Relaxed surfaces of CsVN2 (Fd-3m)

Miller indices refer to the conventional cell with roughly a = 8.3 Å. A slab's termination, or an adsorbate's site, needn't be the most stable one. Unless it was free, the lattice is the bulk crystal's, which may come from another functional.

A (110) slab (8 Cs, 16 N and 8 V atoms), relaxed in r2SCAN+rVV10:
32
Lattice="5.8629 0 0 0 8.2914 0 0 0 28.1059" pbc="T T F"
Cs 4.397 2.3 7.937
N 1.466 2.246 8.522
N 2.989 0.051 9.648
N 5.806 0.051 9.648
V 4.397 7.379 9.682
V 1.466 1.165 9.764
Cs 1.466 4.954 9.807
N 4.397 6.089 10.897
N 1.466 2.056 11.344
Cs 4.397 1.295 12.441
V 4.397 5.225 12.512
Cs 1.466 7.34 12.594
V 1.466 3.19 12.727
N 0.004 4.209 12.659
N 2.928 4.209 12.659
N 4.397 6.412 13.815
N 1.466 2.267 14.291
N 2.935 0.064 15.447
N 5.859 0.064 15.447
V 4.397 7.336 15.378
Cs 4.397 3.194 15.511
V 1.466 1.08 15.594
Cs 1.466 5.441 15.665
N 4.397 6.201 16.762
N 1.466 1.943 17.209
Cs 4.397 0.809 18.298
V 4.397 5.311 18.342
V 1.466 3.233 18.423
N 0.057 4.197 18.458
N 2.874 4.197 18.458
N 4.397 6.392 19.584
Cs 1.466 6.446 20.169

A (111) slab (12 Cs, 24 N and 12 V atoms), relaxed in r2SCAN+rVV10:
48
Lattice="5.8629 0 0 0 10.1549 0 0 0 30.7412" pbc="T T F"
N 1.466 0.827 8.383
Cs 4.397 2.002 8.462
Cs 1.466 7.999 8.722
V 1.466 0.931 10.02
V 4.397 5.989 10.053
N 4.397 7.696 10.348
N 1.466 2.699 10.573
N 2.964 5.205 10.594
N 5.83 5.205 10.594
N 2.976 0.079 10.684
N 5.819 0.079 10.684
V 1.466 4.311 11.171
V 4.397 9.365 11.181
Cs 4.397 2.597 12.254
Cs 1.466 7.668 12.393
N 1.466 4.309 12.936
N 4.397 9.203 13.02
Cs 1.466 0.895 13.564
Cs 4.397 5.927 13.617
V 1.466 4.238 14.76
V 4.397 9.301 14.785
N 0.005 3.395 15.322
N 2.927 3.395 15.322
N 4.397 0.846 15.371
N 1.466 5.924 15.371
N 0.005 8.452 15.419
N 2.927 8.452 15.419
V 4.397 2.547 15.956
V 1.466 7.609 15.982
Cs 4.397 5.92 17.124
Cs 1.466 0.797 17.177
N 4.397 2.645 17.721
N 1.466 7.538 17.805
Cs 1.466 4.179 18.349
Cs 4.397 9.251 18.487
V 4.397 2.483 19.56
V 1.466 7.537 19.57
N 2.976 1.613 20.057
N 5.819 1.613 20.057
N 2.964 6.643 20.148
N 5.83 6.643 20.148
N 1.466 9.149 20.168
N 4.397 4.152 20.393
V 1.466 0.761 20.721
V 4.397 5.858 20.688
Cs 1.466 3.848 22.019
Cs 4.397 9.845 22.28
N 1.466 0.866 22.358

A (331) slab (12 Cs, 24 N and 12 V atoms), relaxed in r2SCAN+rVV10 with the first 22 atoms held:
48
Lattice="5.8629 0 0 2.9315 12.778 0 0 0 28.7442" pbc="T T F"
N 2.931 4.708 11.994
N 5.863 4.708 11.994
N 7.329 11.097 11.994
V 1.466 3.699 12.232
Cs 4.397 1.681 12.708
N 4.397 7.062 12.945
Cs 4.397 12.442 13.183
V 7.329 10.424 13.659
N 1.466 3.026 13.897
N 2.931 9.415 13.897
N 5.863 9.415 13.897
V 4.397 8.407 14.134
Cs 1.466 6.389 14.61
N 7.329 11.769 14.848
Cs 4.397 4.371 15.085
V 1.466 2.354 15.561
N 2.931 1.345 15.799
N 5.863 1.345 15.799
N 4.397 7.734 15.799
V 4.397 0.336 16.037
Cs 4.397 11.097 16.512
N 1.466 3.699 16.75
Cs 4.397 1.591 7.716
N 1.466 1.799 8.348
Cs 1.466 4.7 9.025
V 1.466 1.055 9.818
N 5.915 12.711 9.994
N 8.743 12.711 9.994
N 4.397 6.462 10.153
V 7.329 11.842 10.367
Cs 4.397 9.658 10.84
N 1.466 2.306 11.105
Cs 7.329 7.544 11.333
V 4.397 5.732 11.664
Cs 7.329 9.036 17.308
V 4.397 7.098 17.409
N 2.903 6.046 17.607
N 5.891 6.046 17.607
N 7.329 12.405 17.665
V 1.466 5.11 17.785
Cs 4.397 2.691 18.439
N 4.397 8.466 18.551
V 7.329 11.828 19.376
N 3.006 10.758 19.686
N 5.788 10.758 19.686
V 4.397 9.78 19.762
N 4.397 0.363 20.367
Cs 1.466 0.392 21.098

A (331) slab (24 Cs, 48 N and 24 V atoms), relaxed in r2SCAN+rVV10 with the first 34 atoms held:
96
Lattice="11.7259 0 0 2.9315 12.778 0 0 0 27.7931" pbc="T T F"
N 1.466 3.699 11.994
N 7.329 3.699 11.994
Cs 7.329 9.079 12.232
Cs 13.192 9.079 12.232
V 4.397 7.062 12.708
V 10.26 7.062 12.708
N 2.931 6.053 12.945
N 5.863 6.053 12.945
N 8.794 6.053 12.945
N 11.726 6.053 12.945
N 7.329 12.442 12.945
N 13.192 12.442 12.945
V 1.466 5.044 13.183
V 7.329 5.044 13.183
Cs 4.397 3.026 13.659
Cs 10.26 3.026 13.659
N 4.397 8.407 13.897
N 10.26 8.407 13.897
Cs 1.466 1.009 14.134
Cs 7.329 1.009 14.134
V 7.329 11.769 14.61
V 13.192 11.769 14.61
N 1.466 4.371 14.848
N 7.329 4.371 14.848
N 2.931 10.76 14.848
N 5.863 10.76 14.848
N 8.794 10.76 14.848
N 11.726 10.76 14.848
V 4.397 9.752 15.085
V 10.26 9.752 15.085
Cs 7.329 7.734 15.561
Cs 13.192 7.734 15.561
N 4.397 0.336 15.799
N 10.26 0.336 15.799
Cs 1.453 -0.001 8.432
N 4.408 6.986 8.468
Cs 10.369 12.776 8.458
V 7.431 10.303 8.928
N 3.122 9.621 9.019
V 13.303 10.292 8.954
Cs 4.415 3.553 9.082
N 6.205 9.161 9.133
N 9.065 9.582 9.051
N 11.981 9.101 9.162
N 1.44 2.99 9.252
N 7.372 2.99 9.258
V 4.502 8.335 9.367
V 10.368 8.462 9.419
Cs 1.769 6.128 9.809
Cs 7.134 6.105 9.81
Cs 10.281 3.953 10.004
N 7.306 11.668 9.967
N 13.121 11.681 9.959
V 1.478 2.357 10.783
V 7.331 2.352 10.789
N 2.989 1.281 10.952
N 5.837 1.258 10.966
N 8.854 1.296 11.015
N 11.703 1.266 10.998
N 10.225 7.786 10.965
N 4.383 7.817 11.105
V 4.398 0.309 11.238
V 10.268 0.312 11.248
Cs 4.407 11.093 11.721
Cs 10.26 11.157 11.797
Cs 4.398 5.656 15.996
Cs 10.251 5.72 16.073
V 1.458 3.723 16.546
V 7.328 3.726 16.555
N 10.274 8.996 16.688
N 2.872 2.739 16.779
N 5.889 2.777 16.827
N 8.737 2.754 16.841
N 11.749 2.769 16.795
N 4.433 9.027 16.828
V 4.395 1.683 17.004
V 10.248 1.678 17.01
Cs 1.445 0.082 17.79
N 1.537 5.132 17.834
N 7.351 5.145 17.826
Cs 7.524 10.709 17.983
Cs 12.888 10.685 17.984
V 4.289 8.351 18.374
V 10.155 8.478 18.426
N 4.354 1.045 18.535
N 10.286 1.045 18.541
N 2.676 7.712 18.631
Cs 7.311 0.483 18.711
N 5.593 7.231 18.743
N 8.452 7.653 18.66
V 13.08 6.521 18.84
N 11.535 7.192 18.774
V 7.227 6.51 18.865
Cs 4.288 4.037 19.336
N 10.25 9.827 19.326
Cs 10.272 4.036 19.361

A (111) slab (6 Cs, 12 N and 6 V atoms), relaxed in r2SCAN+rVV10 with the first 8 atoms held:
24
Lattice="5.8629 0 0 -2.9315 5.0775 0 0 0 29.5444" pbc="T T F"
V -1.466 4.231 12.977
N 1.466 0.846 13.575
N 0 3.385 13.575
N 2.931 3.385 13.575
V 1.466 2.539 14.174
Cs 4.397 0.846 15.371
N 1.466 2.539 15.969
Cs -1.466 4.231 16.567
V 4.397 0.846 8.314
N 2.974 0.024 8.847
N 5.821 0.024 8.847
N 4.397 2.49 8.847
V -1.466 4.231 9.394
Cs 1.466 2.539 10.308
N -1.466 4.231 11.103
Cs 4.397 0.846 11.838
V 1.466 2.539 17.848
N 0.032 1.711 18.46
N 2.899 1.711 18.46
N 1.466 4.194 18.46
V 4.397 0.846 19.106
Cs -1.466 4.231 20.028
N 4.397 0.846 20.782
Cs 1.466 2.539 21.29

A (221) slab (16 Cs, 32 N and 16 V atoms), relaxed in r2SCAN+rVV10 with the first 22 atoms held:
64
Lattice="5.8629 0 0 0 17.5888 0 0 0 27.4353" pbc="T T F"
V 1.466 3.909 11.99
Cs 4.397 12.703 11.99
N 4.397 7.329 12.336
N 4.397 16.123 12.336
Cs 4.397 1.954 12.681
V 1.466 10.749 12.681
N 0 9.772 13.027
N 2.931 9.772 13.027
Cs 1.466 0 13.372
V 4.397 8.794 13.372
N 1.466 3.42 13.718
N 1.466 12.214 13.718
Cs 1.466 6.84 14.063
V 4.397 15.635 14.063
N 0 14.657 14.409
N 2.931 14.657 14.409
Cs 4.397 4.886 14.754
V 1.466 13.68 14.754
N 4.397 8.306 15.1
N 4.397 17.1 15.1
V 1.466 2.931 15.445
Cs 4.397 11.726 15.445
Cs 4.397 1.011 7.662
N 1.466 1.538 8.344
V 4.397 13.633 8.582
Cs 1.466 4.471 8.653
N 2.957 12.656 8.869
N 5.838 12.656 8.869
V 1.466 11.799 9.257
N 4.397 6.423 9.642
N 4.397 14.968 9.572
V 1.466 0.992 9.909
Cs 4.397 9.608 9.878
N 2.98 17.531 10.225
N 5.815 17.531 10.225
Cs 1.466 7.597 10.64
V 4.397 16.609 10.611
N 1.466 11.179 10.85
N 1.466 2.427 11.024
Cs 1.466 14.797 11.058
V 4.397 5.849 11.215
N 0.047 4.906 11.617
N 2.885 4.906 11.617
N 0.031 1.999 15.846
N 2.9 1.999 15.846
V 4.397 0.97 16.207
N 1.466 13.155 16.435
Cs 1.466 9.774 16.501
N 1.466 4.394 16.655
Cs 1.466 16.28 16.724
V 4.397 7.876 16.796
N 0.006 6.841 17.116
N 2.926 6.841 17.116
V 1.466 5.955 17.415
N 4.397 0.613 17.848
N 4.397 9.345 17.793
Cs 4.397 3.933 18.094
V 1.466 12.781 18.209
N 3.018 11.766 18.579
N 5.776 11.766 18.579
Cs 4.397 14.783 18.609
Cs 1.466 1.552 18.68
V 4.397 10.818 18.833
N 1.466 14.208 19.005

A (100) slab (6 Cs, 12 N and 6 V atoms), relaxed in r2SCAN+rVV10:
24
Lattice="5.8629 0 0 0 5.8629 0 0 0 28.8172" pbc="T T F"
N 4.397 1.697 8.593
Cs 1.466 2.69 8.988
V 4.397 0.209 9.248
N 0.009 5.796 10.23
N 2.923 5.796 10.23
V 1.466 5.836 11.279
Cs 4.397 3.031 11.366
N 1.466 1.414 12.286
N 1.466 4.353 12.369
Cs 4.397 0.029 13.393
V 1.466 2.909 13.366
N 0 2.874 14.409
N 2.931 2.874 14.409
Cs 1.466 0.029 15.424
V 4.397 2.909 15.451
N 4.397 4.353 16.448
N 4.397 1.414 16.531
Cs 1.466 3.031 17.452
V 4.397 5.836 17.539
N 2.94 5.796 18.587
N 5.854 5.796 18.587
V 1.466 0.209 19.569
Cs 4.397 2.69 19.829
N 1.466 1.697 20.224

A (221) slab (32 Cs, 64 N and 32 V atoms), relaxed in r2SCAN+rVV10 with the first 44 atoms held:
128
Lattice="11.7259 0 0 0 17.5888 0 0 0 27.4353" pbc="T T F"
V 4.397 0.977 11.99
V 10.26 0.977 11.99
Cs 1.466 9.772 11.99
Cs 7.329 9.772 11.99
N 1.466 4.397 12.336
N 7.329 4.397 12.336
N 1.466 13.192 12.336
N 7.329 13.192 12.336
V 4.397 7.817 12.681
V 10.26 7.817 12.681
Cs 1.466 16.612 12.681
Cs 7.329 16.612 12.681
N 0 6.84 13.027
N 2.931 6.84 13.027
N 5.863 6.84 13.027
N 8.794 6.84 13.027
V 1.466 5.863 13.372
V 7.329 5.863 13.372
Cs 4.397 14.657 13.372
Cs 10.26 14.657 13.372
N 4.397 0.489 13.718
N 10.26 0.489 13.718
N 4.397 9.283 13.718
N 10.26 9.283 13.718
Cs 4.397 3.909 14.063
Cs 10.26 3.909 14.063
V 1.466 12.703 14.063
V 7.329 12.703 14.063
N 0 11.726 14.409
N 2.931 11.726 14.409
N 5.863 11.726 14.409
N 8.794 11.726 14.409
Cs 1.466 1.954 14.754
Cs 7.329 1.954 14.754
V 4.397 10.749 14.754
V 10.26 10.749 14.754
N 1.466 5.374 15.1
N 7.329 5.374 15.1
N 1.466 14.169 15.1
N 7.329 14.169 15.1
V 4.397 0 15.445
V 10.26 0 15.445
Cs 1.466 8.794 15.445
Cs 7.329 8.794 15.445
N 4.397 7.23 8.508
N 4.397 16.399 8.451
V 1.492 10.699 8.587
V 7.303 10.699 8.587
Cs 4.397 2.003 8.671
Cs 10.26 2.135 8.752
N 2.821 9.694 8.824
N 5.973 9.694 8.824
N 0.018 9.729 8.854
N 8.776 9.729 8.854
Cs 1.559 17.294 9.135
Cs 7.235 17.294 9.135
V 4.397 8.695 9.224
V 10.26 8.887 9.26
Cs 1.536 6.751 9.499
Cs 7.258 6.751 9.499
N 1.39 3.364 9.593
N 7.404 3.364 9.593
N 1.503 12.068 9.624
N 7.292 12.068 9.624
V 4.397 15.654 9.917
V 10.26 15.548 10.018
N 2.85 14.628 10.246
N 5.944 14.628 10.246
N 8.807 14.65 10.297
N 11.713 14.65 10.297
V 1.494 13.647 10.617
V 7.3 13.647 10.617
Cs 4.397 4.976 10.711
Cs 10.26 4.959 10.811
N 10.26 17.084 10.81
N 10.26 8.279 10.859
Cs 4.397 11.751 10.939
N 4.397 8.358 10.995
Cs 10.26 11.838 11.057
N 4.397 17.038 11.096
V 1.457 2.924 11.21
V 7.337 2.924 11.21
N 2.948 1.919 11.559
N 5.846 1.919 11.559
N 8.842 1.93 11.603
N 11.678 1.93 11.603
N 2.979 16.636 15.832
N 5.815 16.636 15.832
N 8.811 16.647 15.876
N 11.709 16.647 15.876
V 1.474 15.642 16.226
V 7.32 15.642 16.226
N 10.26 1.528 16.339
Cs 4.397 6.728 16.379
N 10.26 10.208 16.44
Cs 10.26 6.815 16.496
N 4.397 1.482 16.625
N 4.397 10.286 16.576
Cs 4.397 13.607 16.624
Cs 10.26 13.59 16.724
V 1.437 4.918 16.818
V 7.357 4.918 16.818
N 2.944 3.916 17.138
N 5.85 3.916 17.138
N 0.082 3.938 17.19
N 8.713 3.938 17.19
V 4.397 3.018 17.417
V 10.26 2.912 17.518
N 1.429 6.498 17.811
N 7.366 6.498 17.811
N 1.541 15.202 17.842
N 7.253 15.202 17.842
Cs 1.395 11.815 17.936
Cs 7.399 11.815 17.936
V 4.397 9.679 18.175
V 10.26 9.871 18.212
Cs 1.372 1.272 18.301
Cs 7.422 1.272 18.301
N 2.913 8.837 18.581
N 5.881 8.837 18.581
N 0.11 8.872 18.611
N 8.684 8.872 18.611
Cs 4.397 16.431 18.683
V 1.44 7.867 18.848
V 7.355 7.867 18.848
Cs 10.26 16.563 18.764
N 10.26 11.336 18.927
N 10.26 2.167 18.984

A (311) slab (20 Cs, 40 N and 20 V atoms), relaxed in r2SCAN+rVV10:
80
Lattice="10.1549 0 0 3.385 11.2267 0 0 0 28.8798" pbc="T T F"
N 4.076 6.446 8.333
V 2.559 6.898 8.581
V 1.362 1.129 8.717
N 2.926 0.647 8.872
Cs 8.072 2.513 8.908
Cs 9.26 7.516 9.119
N 1.041 2.745 9.399
Cs 4.294 3.56 9.376
Cs 5.742 8.765 9.417
N 3.576 11.173 9.387
N 11.796 5.641 9.48
N 12.65 8.47 9.452
N 6.939 5.395 9.619
V 12.705 10.017 10.31
V 11.078 4.276 10.384
N 10.948 10.683 10.494
N 9.397 4.662 10.774
V 9.314 11.032 10.941
V 7.669 5.261 11.074
Cs 4.336 6.317 11.669
N 8.501 9.694 11.709
Cs 2.608 0.788 11.83
N 5.841 1.249 11.902
N 1.79 4.038 11.949
N 3.25 9.773 11.907
N 7.656 6.932 11.952
N 6.747 4.029 12.13
Cs 11.055 7.387 12.224
Cs 9.307 1.784 12.259
V 7.611 8.452 12.781
V 5.913 2.768 12.967
N 5.888 8.977 13.057
N 4.241 3.279 13.345
V 2.545 3.811 13.544
V 4.219 9.462 13.451
Cs 10.978 10.47 14.043
Cs 9.302 4.842 14.084
N 2.539 5.358 14.44
N 3.431 8.165 14.378
N 8.46 8.337 14.36
N 4.231 10.972 14.44
N 6.772 2.379 14.519
N 1.647 2.551 14.502
Cs 4.254 0.246 14.836
Cs 5.93 5.874 14.796
V 2.533 6.905 15.336
V 0.858 1.255 15.429
N 10.991 7.437 15.535
N 9.345 1.74 15.823
V 9.319 7.948 15.912
V 7.621 2.264 16.099
Cs 5.925 8.933 16.621
Cs 4.178 3.329 16.656
N 8.486 6.687 16.75
N 7.576 3.785 16.928
N 3.288 6.678 16.931
N 1.828 0.944 16.973
N 9.391 9.468 16.978
Cs 12.624 9.928 17.05
N 6.731 1.023 17.171
Cs 10.896 4.4 17.21
V 7.564 5.456 17.806
V 9.304 10.911 17.939
N 5.836 6.055 18.106
N 4.284 0.034 18.386
V 4.154 6.44 18.496
V 2.528 0.699 18.57
N 8.294 5.321 19.261
N 2.582 2.246 19.428
N 3.436 5.075 19.4
Cs 9.491 1.952 19.463
Cs 10.938 7.156 19.504
N 4.037 7.971 19.481
N 4.887 10.77 19.493
Cs 5.973 3.2 19.761
Cs 7.161 8.203 19.972
N 12.306 10.069 20.008
V 3.715 9.588 20.163
V 2.518 3.819 20.299
N 11.157 4.27 20.547

A (211) slab (14 Cs, 28 N and 14 V atoms), relaxed in r2SCAN+rVV10:
56
Lattice="5.8629 0 0 0 14.3612 0 0 0 28.2274" pbc="T T F"
N 3.04 0.058 8.55
Cs 1.521 3.169 9.041
Cs 1.405 6.752 8.997
V 1.488 10.283 9.142
N 1.541 12.02 9.131
V 1.621 13.851 9.068
N 4.388 4.668 9.15
N 0.035 9.604 9.84
N 2.859 9.605 9.9
Cs 4.467 12.421 10.519
N 4.381 7.239 10.614
N 1.313 0.12 10.692
V 4.387 5.339 10.66
V 4.406 8.954 10.705
Cs 4.339 1.773 10.809
N 2.891 4.749 11.56
N 0.03 4.787 11.559
V 1.444 0.618 12.438
V 1.454 4.193 12.416
Cs 1.458 7.788 12.433
N 4.379 9.537 12.393
N 1.432 2.363 12.474
Cs 1.491 11.43 12.456
N 2.923 14.348 13.226
N 5.846 14.352 13.328
Cs 4.389 6.547 14.04
N 1.457 4.787 14.114
V 4.386 10.169 14.109
N 4.378 11.968 14.114
V 4.386 13.767 14.118
Cs 4.389 3.027 14.188
N 5.846 9.583 14.9
N 2.923 9.587 15.001
N 4.379 0.037 15.835
Cs 1.458 1.786 15.794
V 1.454 5.381 15.811
N 1.432 7.211 15.753
V 1.444 8.956 15.789
Cs 1.491 12.506 15.772
N 0.03 4.788 16.669
N 2.891 4.825 16.668
Cs 4.339 7.801 17.418
V 4.406 0.62 17.522
N 1.313 9.454 17.535
N 4.381 2.335 17.614
V 4.387 4.235 17.567
Cs 4.467 11.515 17.708
N 2.859 14.331 18.328
N 0.035 14.332 18.387
N 4.388 4.906 19.077
N 1.541 11.916 19.096
V 1.488 13.652 19.085
Cs 1.405 2.822 19.231
Cs 1.521 6.405 19.186
V 1.621 10.084 19.159
N 3.04 9.517 19.677
